Relaxed structures: amorphous Ge40Te33Se27

A learned potential made each cell by melting and quenching, and DFT then relaxed it at 0 K.

A cell of the glass, with its volume free (40 Ge, 27 Se and 33 Te atoms), relaxed in r2SCAN+rVV10:
100
Lattice="14.4357 0 0 0 14.4357 0 0 0 14.4357" pbc="T T T"
Ge 11.431 3.607 0.019
Se 6.571 2.952 0.088
Ge 7.81 4.994 0.517
Ge 9.322 12.089 0.494
Ge 4.654 4.326 0.648
Se 11.343 1.202 0.728
Te 7.663 10.022 0.833
Se 1.085 10.59 1.005
Te 13.951 3.963 1.168
Se 5.932 6.22 1.384
Ge 8.182 0.705 1.485
Se 2.558 7.049 1.816
Ge 13.588 11.921 1.797
Se 5.782 14.033 1.82
Te 9.967 5.12 2.004
Te 12.97 7.845 1.96
Se 4.348 10.555 2.06
Te 0.234 14.252 2.396
Ge 0.928 8.683 2.514
Te 3.314 3.238 2.625
Se 9.316 13.149 2.58
Ge 6.398 11.749 2.851
Ge 12.775 5.346 3.199
Ge 2.472 11.726 3.151
Te 8.111 2.439 3.715
Ge 2.509 5.519 3.71
Se 12.551 10.862 3.661
Ge 5.566 0.809 4.028
Ge 4.29 8.576 4.088
Se 7.17 7.35 4.242
Te 11.575 0.504 4.478
Te 9.157 10.184 4.617
Te 1.691 9.559 4.834
Ge 6.09 5.175 4.88
Ge 1.114 14.381 4.9
Te 0.309 5.622 4.992
Ge 12.343 12.532 5.315
Te 3.491 13.36 5.307
Se 0.758 2.214 5.362
Ge 9.132 0.884 5.49
Se 3.854 6.205 5.571
Te 11.403 3.854 5.749
Te 7.202 13.449 5.654
Te 5.254 10.328 6.039
Ge 7.528 8.793 6.138
Se 14.39 12.918 6.428
Ge 13.055 1.846 6.628
Te 10.586 11.281 6.815
Se 4.946 2.233 7.114
Se 7.23 5.33 7.159
Te 12.84 7.67 7.291
Ge 6.673 0.623 7.723
Te 9.04 1.707 7.941
Ge 12.073 5.196 7.873
Ge 1.101 7.561 8.079
Ge 9.13 7.996 8.346
Ge 3.738 11.201 8.312
Ge 5.493 7.807 8.434
Ge 5.763 4.064 8.46
Te 1.096 10.238 8.482
Te 14.161 3.923 8.873
Te 8.028 11.022 8.956
Se 12.234 10.928 9.272
Te 10.111 5.538 9.461
Te 3.914 5.7 9.466
Ge 11.451 8.633 9.51
Te 13.293 14.331 9.523
Se 2.73 1.806 9.636
Te 5.927 13.585 9.77
Se 4.486 9.506 9.945
Se 7.434 7.433 10.131
Ge 13.19 2.213 10.623
Se 0.897 7.074 10.618
Ge 10.372 11.968 10.608
Ge 4.807 1.307 10.745
Te 6.717 3.154 10.729
Ge 7.559 9.648 11.1
Ge 1.709 9.532 11.165
Ge 13.128 7.892 11.284
Te 10.702 2.549 11.351
Te 1.952 12.643 11.441
Ge 1.85 0.807 11.615
Ge 5.115 5.934 12.068
Te 10.028 9.641 12.087
Te 12.665 13.149 12.081
Se 0.159 2.21 12.581
Se 13.992 9.647 12.567
Se 12.356 6.078 12.74
Se 5.56 12.236 12.74
Ge 10.865 0.478 12.972
Se 3.895 1.012 13.039
Se 8.585 6 12.971
Te 8.526 13.681 12.959
Ge 6.032 9.967 13.064
Se 3.249 4.714 13.225
Te 4.079 8.302 13.242
Ge 3.409 12.948 13.764
Ge 10.417 7.121 14.23
Ge 14.362 6.416 14.358
Te 11.769 11.207 14.384

A cell of the glass, with its volume free (40 Ge, 27 Se and 33 Te atoms), relaxed in r2SCAN+rVV10:
100
Lattice="14.5109 0 0 0 14.5109 0 0 0 14.5109" pbc="T T T"
Te 4.743 11.183 0.223
Ge 12.749 12.495 0.178
Se 11.037 5.76 0.294
Te 9.326 9.754 0.496
Ge 14.477 10.821 0.74
Se 0.812 3.422 0.848
Ge 9.662 3.888 0.966
Te 5.906 0.609 1.128
Se 11.427 2.3 1.402
Ge 3.274 3.282 1.415
Te 13.117 8.814 1.481
Te 4.712 7.893 1.568
Ge 10.336 0.177 1.693
Ge 13.954 5.23 2.056
Ge 2.271 13.504 2.074
Ge 3.37 5.722 2.266
Se 12.198 13.377 2.32
Se 1.424 11.307 2.576
Te 8.494 7.156 2.862
Ge 4.599 13.783 2.918
Ge 8.428 4.603 3.003
Te 5.817 11.391 3.137
Se 6.302 3.651 3.214
Se 8.715 0.346 3.413
Se 0.92 0.486 3.363
Te 1.286 6.616 3.552
Ge 3.92 9.329 3.731
Se 13.518 3.622 3.999
Ge 4.86 5.363 4.238
Se 11.994 6.999 4.534
Te 9.755 10.234 4.505
Se 9.809 4.025 4.866
Te 4.64 0.835 4.951
Ge 1.351 4.144 4.972
Ge 9.707 1.64 5.157
Te 5.907 7.625 5.24
Ge 9.648 7.523 5.317
Ge 2.17 0.172 5.354
Ge 12.485 9.498 5.405
Se 11.92 1.048 5.708
Se 13.187 12.361 5.748
Se 5.983 11.654 5.825
Ge 12.524 4.95 5.882
Te 0.887 9.006 6.222
Se 2.609 12.525 6.196
Se 3.96 4.531 6.336
Ge 8.201 11.118 6.379
Se 0.34 5.641 6.791
Te 0.825 1.631 7.003
Ge 0.588 11.501 6.96
Te 8.103 1.037 7.059
Ge 11.665 13.638 7.19
Ge 4.995 6.429 7.423
Ge 9.089 13.176 7.512
Te 11.625 9.196 7.969
Te 7.381 5.489 8.076
Te 7.886 9.297 8.231
Te 10.885 4.999 8.497
Se 4.782 1.077 8.581
Ge 14.12 8.822 8.563
Te 3.612 8.16 8.794
Ge 2.517 1.636 9.015
Ge 0.003 4.666 9.032
Se 13.163 13.981 9.017
Se 4.513 11.599 9.31
Ge 12.516 2.984 9.37
Te 0.573 11.051 9.534
Se 8.063 13.156 9.694
Ge 6.836 11.111 9.779
Te 2.46 4.044 9.884
Te 6.662 3.738 10.085
Ge 4.37 13.801 10.124
Te -0.001 6.994 10.375
Se 2.06 14.275 10.476
Se 10.162 0.946 10.589
Ge 11.723 13.694 10.877
Ge 10.448 5.415 11.024
Ge 6.845 7.949 11.08
Te 11.031 11.188 11.148
Te 4.174 7.034 11.29
Se 10.571 7.748 11.603
Ge 8.179 4.775 11.912
Te 12.411 3.951 11.988
Se 6.921 10.24 11.954
Se 5.796 14.311 11.961
Ge 10.869 1.623 12.899
Te 0.881 10.277 12.868
Te 13.367 14.321 12.858
Ge 1.518 4.556 13.131
Ge 13.895 7.945 13.412
Te 8.255 2.739 13.535
Te 4.172 4.008 13.487
Te 7.153 6.642 13.541
Ge 3.148 8.606 13.582
Ge 10.677 11.556 13.693
Ge 9.656 7.483 13.781
Ge 4.667 13.604 13.939
Te 2.155 14.346 14.133
Te 9.084 13.613 14.152
Se 1.465 6.838 14.315

A cell of the glass, with its volume free (40 Ge, 27 Se and 33 Te atoms), relaxed in r2SCAN+rVV10:
100
Lattice="14.5768 0 0 0 14.5768 0 0 0 14.5768" pbc="T T T"
Te 11.668 11.832 0.005
Te 7.192 3.932 0.08
Se 0.897 6.552 0.557
Se 3.75 3.942 0.71
Te 9.928 3.022 0.782
Ge 1.359 3.255 0.908
Ge 7.091 12.814 0.886
Te 12.559 1.536 1.042
Se 4.508 7.658 1.206
Se 2.371 0.895 1.493
Te 9.132 6.95 1.579
Ge 0.257 14.018 1.695
Te 9.441 13.549 1.8
Ge 11.398 8.633 1.9
Te 1.342 11.546 2.418
Te 5.382 12.927 2.812
Ge 10.878 5.102 2.86
Ge 5.154 5.863 2.855
Te 13.277 11.031 2.934
Ge 6.82 0.776 3.014
Te 9.724 10.368 3.343
Se 1.134 4.028 3.395
Ge 12.706 1.52 3.598
Te 1.489 8.095 3.808
Ge 2.17 1.618 3.908
Ge 2.804 5.75 3.995
Te 4.938 2.648 4.095
Te 11.98 7.221 4.188
Se 14.436 14.569 4.153
Te 8.503 4.668 4.269
Ge 9.173 7.535 4.292
Ge 3.708 9.742 4.336
Se 10.612 0.868 4.567
Te 5.666 7.77 4.849
Te 12.985 3.726 5.049
Ge 7.707 12.325 4.979
Se 7.381 0.219 5.517
Se 13.246 10.548 5.512
Se 3.466 13.63 5.472
Ge 10.857 10.55 5.711
Ge 5.089 0.816 5.896
Ge 10.956 2.586 6.159
Ge 0.918 7.977 6.491
Se 9.901 12.565 6.614
Te 2.562 5.776 6.686
Se 6.571 10.947 6.809
Te 1.129 2.044 6.896
Te 8.927 3.95 6.922
Te 2.647 10.245 6.905
Ge 4.774 7.252 7.402
Te 10.122 8.82 7.439
Ge 2.034 14.161 7.385
Se 5.943 5.055 7.77
Te 14.329 12.966 7.837
Ge 4.735 11.366 8.319
Te 5.12 1.449 8.391
Ge 8.789 11.098 8.434
Ge 14.015 0.854 8.553
Te 11.473 1.643 8.631
Se 14.144 4.903 8.647
Ge 3.95 13.741 8.886
Ge 1.579 3.521 9.37
Te 13.428 8.752 9.439
Ge 12.341 3.997 9.773
Se 11.226 12.398 9.822
Ge 6.292 4.851 10.09
Se 10.794 5.735 10.066
Se 7.626 13.636 10.147
Te 2.532 7.422 10.298
Te 5.735 10.152 10.413
Se 0.477 1.566 10.529
Se 2.11 11.036 10.504
Te 7.961 2.912 10.613
Ge 12.166 10.472 10.885
Se 3.964 14.26 11.239
Se 4.53 3.896 11.427
Te 7.287 6.826 11.434
Ge 9.492 13.04 11.446
Ge 0.252 8.047 11.525
Te 10.141 9.085 11.717
Se 12.436 3.146 11.979
Ge 6 12.628 11.992
Ge 3.071 5.623 12.121
Ge 3.541 9.712 12.122
Se 1.081 4.263 12.237
Ge 2.366 12.66 12.171
Se 10.454 0.407 12.418
Ge 10.881 4.929 12.37
Ge 8.391 4.674 12.545
Te 0.019 13.617 12.729
Ge 13.498 11.249 12.806
Ge 14.38 6.128 13.039
Ge 9.57 11.161 13.099
Se 0.389 9.512 13.447
Se 12.168 6.22 13.934
Se 3.701 11.788 13.868
Te 6.56 0.408 14.02
Te 7.38 10.471 14.305
Ge 9.154 0.715 14.41
Ge 3.203 6.124 14.562

A cell of the glass, with its volume free (40 Ge, 27 Se and 33 Te atoms), relaxed in r2SCAN+rVV10:
100
Lattice="14.4969 0 0 0 14.4969 0 0 0 14.4969" pbc="T T T"
Se 8.491 11.598 0.137
Ge 13.496 13.908 0.126
Ge 12.835 4.066 0.277
Te 1.496 13.002 0.333
Se 0.417 2.795 0.358
Te 5.958 8.416 0.464
Te 12.058 11.76 0.619
Ge 6.65 13.091 0.59
Ge 7.41 3.175 0.81
Ge 9.791 0.701 1.258
Ge 6.936 5.981 1.256
Ge 3.492 8.896 1.554
Te 4.753 2.884 1.728
Te 10.528 8.954 1.789
Te 2.481 6.285 2.108
Ge 10.051 6.355 2.092
Ge 7.594 10.028 2.059
Te 12.752 0.317 2.49
Ge 0.266 1.956 2.587
Te 12.061 4.773 2.686
Se 8.999 2.567 2.79
Ge 13.845 11.669 2.762
Te 5.527 12.162 2.78
Te 14.198 8.806 2.883
Ge 4.889 5.326 2.969
Te 2.255 0.451 3.413
Te 7.995 6.354 3.686
Se 9.13 13.601 3.709
Ge 7.435 0.938 3.887
Ge 1.841 7.869 4.151
Te 4.066 9.158 4.251
Ge 10.443 9.675 4.332
Te 0.298 3.87 4.375
Se 12.015 11.47 4.697
Ge 7.422 12.345 4.808
Ge 2.284 2.36 5.157
Se 8.21 10.108 5.209
Te 4.438 3.891 5.318
Ge 11.223 4.285 5.543
Ge 13.425 9.458 5.541
Se 11.516 1.751 5.627
Se 11.435 7.943 5.594
Se 4.494 14.098 6.034
Te 1.051 6.805 6.385
Se 7.663 1.369 6.497
Se 8.969 4.648 6.548
Ge 6.681 13.531 7.047
Ge 9.942 0.964 7.163
Ge 3.13 5.253 7.317
Se 1.726 11.999 7.305
Se 4.853 7.086 7.495
Ge 3.325 9.17 7.453
Te 1.68 1.783 7.608
Se 12.351 5.158 7.597
Se 9.848 13.122 7.665
Ge 2.966 14.004 7.832
Te 5.556 10.627 7.955
Se 13.473 14.166 8.158
Te 9.471 8.661 8.262
Ge 13.086 2.107 8.513
Ge 10.272 4.487 8.482
Te 6.456 4.017 8.742
Te 12.613 10.517 8.893
Ge 11.74 12.998 9.135
Se 10.518 2.118 9.241
Ge 0.625 11.244 9.33
Ge 7.368 9.543 9.509
Ge 5.267 6.107 9.713
Ge 6.403 13.29 9.788
Te 1.914 8.951 9.929
Se 3.804 13.928 10.034
Te 13.186 7.17 10.188
Ge 10.67 7.72 10.444
Se 7.485 0.831 10.599
Ge 3.21 1.876 10.645
Te 2.856 5.288 10.559
Ge 5.717 2.425 10.7
Se 8.296 11.44 10.721
Te 9.431 5.431 10.803
Te 14.186 2.108 11.145
Se 0.539 12.769 11.162
Ge 12.389 4.744 11.272
Te 6.347 7.89 11.343
Te 10.804 13.668 11.518
Te 3.518 10.191 11.991
Ge 12.439 10.719 12.385
Se 6.301 3.976 12.548
Ge 12.588 0.731 12.632
Te 10.356 8.932 12.701
Ge 7.129 10.566 12.753
Ge 1.273 11.225 12.869
Te 5.149 12.552 13.01
Se 3.257 1.547 13.103
Se 14.412 9.336 13.128
Te 2.883 5.79 13.284
Se 13.157 5.861 13.281
Te 10.89 2.501 13.693
Ge 4.262 3.576 13.712
Se 7.53 0.724 14.386
Se 9.169 5.81 14.49

A cell of the glass, with its volume free (40 Ge, 27 Se and 33 Te atoms), relaxed in r2SCAN+rVV10:
100
Lattice="14.585 0 0 0 14.585 0 0 0 14.585" pbc="T T T"
Te 3.755 8.355 0.053
Te 8.8 6.569 0.265
Te 0.345 13.268 0.327
Ge 11.174 7.457 0.733
Te 4.067 12.168 0.654
Te 1.368 2.935 0.765
Ge 0.127 6.982 1.002
Se 0.034 9.354 1.03
Ge 4.285 5.971 1.263
Te 12.076 1.722 1.419
Te 10.215 12.807 1.393
Te 3.677 0.208 1.721
Te 7.338 1.388 1.837
Te 12.627 5.66 2.018
Te 7.527 9.701 2.215
Ge 6.048 11.802 2.225
Se 10.969 9.222 2.286
Ge 7.872 13.481 2.319
Te 1.91 5.915 2.533
Ge 1.463 13.469 2.743
Ge 13.217 9.758 2.896
Se 13.167 12.078 3.107
Te 8.433 4.627 3.41
Se 5.54 7.114 3.434
Se 3.084 9.901 3.371
Ge 9.268 2.056 3.823
Te 4.141 3.334 3.833
Ge 5.469 0.922 3.874
Te 14.466 0.5 4.25
Ge 6.065 4.972 4.446
Ge 1.94 11.712 4.676
Ge 5.724 11.816 4.684
Se 14.002 8.527 4.784
Ge 4.213 8.553 4.925
Te 8.02 13.073 4.931
Se 12.074 3.371 5.074
Se 10.285 6.885 5.076
Se 3.89 13.126 5.42
Ge 13.241 12.834 5.626
Se 10.561 10.482 5.695
Se 7.914 1.825 5.949
Ge 11.874 8.465 5.855
Ge 2.175 1.173 6.061
Se 5.858 9.852 6.069
Se 11.219 14.421 6.185
Ge 10.719 4.881 6.292
Te 2.773 6.829 6.261
Ge 8.439 3.933 6.862
Te 6.369 5.525 6.953
Te 1.069 3.461 7.346
Ge 12.898 2.743 7.391
Te 0.632 14.055 7.469
Te 1.693 10.867 7.652
Ge 10.504 10.064 8.047
Te 4.499 0.666 8.051
Se 12.155 5.102 8.191
Se 12.218 8.432 8.202
Ge 10.336 13.689 8.213
Ge 2.349 8.398 8.303
Se 7.923 13.786 8.391
Te 8.294 8.972 8.88
Se 11.304 11.845 9.348
Te 4.392 2.958 9.489
Te 8.271 3.537 9.521
Te 4.464 7.694 9.664
Ge 1.52 2.44 9.774
Te 0.369 7.271 9.752
Ge 2.794 12.055 9.827
Ge 1.696 14.37 9.854
Ge 8.284 0.932 9.97
Ge 11.209 3.043 9.987
Se 5.185 11.759 9.95
Se 10.639 0.415 10.299
Ge 14.492 9.948 10.281
Se 13.838 2.919 10.855
Se 14.168 13.624 10.935
Ge 4.631 9.824 11.219
Ge 9.045 8.219 11.259
Se 11.021 6.855 11.357
Se 2.32 4.549 11.654
Te 6.928 6.633 11.719
Ge 2.244 7.043 11.726
Ge 5.005 1.88 11.846
Se 7.017 0.55 11.935
Te 2.169 10.506 11.974
Ge 13.721 0.968 12.255
Te 3.222 0.006 12.401
Te 12.828 10.316 12.351
Te 10.535 3.381 12.725
Se 9.24 10.059 12.795
Ge 12.322 7.934 13.103
Ge 5.795 8.583 13.089
Se 14.342 6.523 13.212
Te 10.147 13.516 13.35
Ge 11.548 1.13 13.562
Se 5.28 3.274 13.699
Ge 1.079 0.886 13.758
Ge 3.163 4.469 13.934
Ge 7.835 8.96 14.382
Ge 13.123 3.777 14.505

A cell of the glass, with its volume free (40 Ge, 27 Se and 33 Te atoms), relaxed in r2SCAN+rVV10:
100
Lattice="14.5233 0 0 0 14.5233 0 0 0 14.5233" pbc="T T T"
Ge 2.344 6.1 -0.001
Se 2.981 10.994 0.019
Ge 8.697 8.455 0.108
Se 9.561 6.047 0.368
Ge 10.849 0.489 0.472
Se 12.365 3.779 0.522
Ge 9.947 2.876 0.583
Te 4.695 7.227 0.584
Se 6.823 1.416 0.906
Se 0.206 0.752 1.211
Ge 6.361 12.885 1.279
Te 13.895 11.337 1.459
Ge 0.368 8.323 1.619
Ge 11.668 9.921 1.599
Se 3.294 2.872 1.66
Ge 3.943 9.492 1.709
Te 0.81 5.53 2.058
Ge 4.902 1.329 2.398
Te 6.268 10.378 2.512
Te 3.792 13.548 2.588
Ge 7.261 4.795 2.67
Se 11.263 14.257 2.725
Te 12.414 7.733 2.893
Ge 13.317 0.897 3.119
Se 10.086 10.673 3.259
Se 7.572 13.546 3.349
Te 2.116 9.364 3.538
Te 12.557 3.268 3.915
Se 8.493 6.68 3.884
Te 8.443 2.508 3.982
Se 5.318 4.587 4.331
Ge 5.853 2.232 4.44
Ge 5.631 12.419 4.399
Ge 2.275 5.729 4.52
Ge 11.434 9.386 4.791
Se 0.156 14.339 4.777
Se 1.946 3.241 4.899
Se 5.028 8.194 5.072
Ge 10.669 5.594 5.336
Te 14.241 6.335 5.683
Ge 7.069 7.299 5.712
Te 13.51 10.688 5.669
Ge 14.139 3.511 6.042
Ge 8.864 4.03 6.086
Ge 11.046 0.559 6.188
Se 5.167 1.11 6.329
Ge 10.409 7.85 6.493
Ge 5.532 10.257 6.59
Ge 14.47 1.091 6.796
Te 2.992 11.399 6.75
Te 9.68 12.854 6.894
Ge 3.374 2.798 7.009
Te 6.564 4.96 7.094
Se 8.286 8.73 7.141
Te 3.44 6.399 7.373
Te 11.872 4.347 7.798
Te 9.815 2.443 7.93
Ge 0.918 6.594 7.984
Se 12.633 0.539 8.1
Ge 13.269 9.845 8.135
Te 1.997 0.75 8.249
Se 11.697 8.085 8.475
Te 6.105 12.896 8.884
Se 5.232 9.181 8.967
Ge 4.086 11.207 9.068
Te 0.629 4.341 9.318
Ge 10.544 12.45 9.28
Te 0.751 8.773 9.371
Ge 3.158 5.005 9.563
Te 7.963 5.591 9.552
Te 13.059 11.89 9.717
Se 4.68 3.188 9.957
Se 9.415 10.541 10.169
Se 10.406 14.419 10.692
Ge 7.544 11.83 10.783
Ge 5.887 4.975 11.02
Se 4.115 6.542 11.171
Te 2.498 11.596 11.163
Te 6.38 0.768 11.454
Te 12.089 5.88 11.697
Te 13.739 1.563 11.895
Ge 8.49 13.765 11.933
Te 7.684 8.11 12.122
Ge 9.341 5.498 12.445
Se 9.805 2.952 12.526
Ge 12.182 3.477 12.702
Ge 3.372 9.362 12.66
Te 6.379 10.548 12.728
Te 1.881 4.059 12.946
Ge 4.227 12.885 12.979
Se 2.48 0.153 13.158
Te 0.944 7.866 13.187
Se 6.588 4.568 13.285
Te 13.626 12.14 13.358
Ge 5.822 2.286 13.46
Ge 3.389 2.207 13.903
Se 11.038 9.263 13.906
Ge 13.138 0.129 14.048
Te 9.233 13.026 14.311
Ge 12.005 6.633 14.479
